Relaxed crystal structures

Co5O8 (Cmc21), relaxed in r2SCAN+U:
{"group": "Cmc2_1", "cell": {"a": 5.644, "b": 9.685, "c": 8.851}, "sites": [["Co", "4a", 0, 0.162, 0], ["Co", "4a", 0, 0.172, 0.4061], ["Co", "4a", 0, 0.3312, 0.7267], ["Co", "8b", 0.2462, 0.4209, 0.2215], ["O", "4a", 0, 0.018, 0.8489], ["O", "4a", 0, 0.1641, 0.6187], ["O", "4a", 0, 0.3325, 0.1231], ["O", "4a", 0, 0.4982, 0.8313], ["O", "8b", 0.2174, 0.2347, 0.8532], ["O", "8b", 0.248, 0.4201, 0.6178]]}

CoO2 (Pa-3), relaxed in r2SCAN+U:
{"group": "Pa-3", "cell": {"a": 4.573}, "sites": [["Co", "4a", 0, 0, 0], ["O", "8c", 0.3658, 0.3658, 0.3658]]}
